Relaxed crystal structures

Cu2InAlO4 (P2/c), relaxed in r2SCAN:
{"group": "P2/c", "cell": {"a": 5.978, "b": 6.229, "c": 5.268, "beta": 107.32}, "sites": [["Al", "2e", 0, 0.1155, 0.25], ["In", "2e", 0, 0.6313, 0.25], ["Cu", "2f", 0.5, 0.8996, 0.25], ["Cu", "2f", 0.5, 0.3422, 0.25], ["O", "4g", 0.1745, 0.1014, 0.626], ["O", "4g", 0.18, 0.6525, 0.6681]]}

Au2GaAlO4 (P-3m1), relaxed in r2SCAN:
{"group": "P-3m1", "cell": {"a": 2.951, "c": 12.281}, "sites": [["Al", "1a", 0, 0, 0], ["Ga", "1b", 0, 0, 0.5], ["Au", "2d", "1/3", "2/3", 0.2471], ["O", "2d", "1/3", "2/3", 0.0757], ["O", "2d", "1/3", "2/3", 0.418]]}

AgAuAl2O4 (R-3m), relaxed in r2SCAN:
{"group": "R-3m", "cell": {"a": 2.89, "c": 36.735}, "sites": [["Au", "3a", 0, 0, 0], ["Ag", "3b", 0, 0, 0.5], ["Al", "6c", 0, 0, 0.25], ["O", "6c", 0, 0, 0.0576], ["O", "6c", 0, 0, 0.4426]]}

AgAuAl2O4 (P2/m), relaxed in r2SCAN:
{"group": "P2/m", "cell": {"a": 5.002, "b": 2.891, "c": 6.344, "beta": 105.02}, "sites": [["Au", "1a", 0, 0, 0], ["Ag", "1e", 0.5, 0.5, 0], ["Al", "1g", 0.5, 0, 0.5], ["Al", "1f", 0, 0.5, 0.5], ["O", "2m", 0.1107, 0, 0.3389], ["O", "2n", 0.621, 0.5, 0.3511]]}

AgAu2Al3O6 (C2/m), relaxed in r2SCAN:
{"group": "C2/m", "cell": {"a": 15.031, "b": 2.894, "c": 6.336, "beta": 105.02}, "sites": [["Ag", "2a", 0, 0, 0], ["Au", "4i", 0.334, 0, -0.0045], ["Al", "2d", 0, 0.5, 0.5], ["Al", "4i", 0.1661, 0, 0.5038], ["O", "4i", 0.041, 0, 0.3529], ["O", "4i", 0.3703, 0, 0.3363], ["O", "4i", 0.7047, 0, 0.3465]]}

AgAu2Al3O6 (C2/m), relaxed in r2SCAN:
{"group": "C2/m", "cell": {"a": 5.014, "b": 8.679, "c": 6.337, "beta": 105.11}, "sites": [["Ag", "2a", 0, 0, 0], ["Au", "4g", 0, 0.3325, 0], ["Al", "2d", 0, 0.5, 0.5], ["Al", "4h", 0, 0.1641, 0.5], ["O", "4i", 0.1224, 0, 0.3525], ["O", "8j", 0.1125, 0.3314, 0.3416]]}

AgAu2Al3O6 (Cmcm), relaxed in r2SCAN:
{"group": "Cmcm", "cell": {"a": 8.679, "b": 5.014, "c": 12.236}, "sites": [["Al", "4a", 0, 0, 0], ["Al", "8e", 0.3359, 0, 0], ["Ag", "4c", 0, 0.3344, 0.25], ["Au", "8g", 0.3325, 0.3355, 0.25], ["O", "8f", 0, 0.3291, 0.0738], ["O", "16h", 0.3314, 0.3353, 0.0792]]}
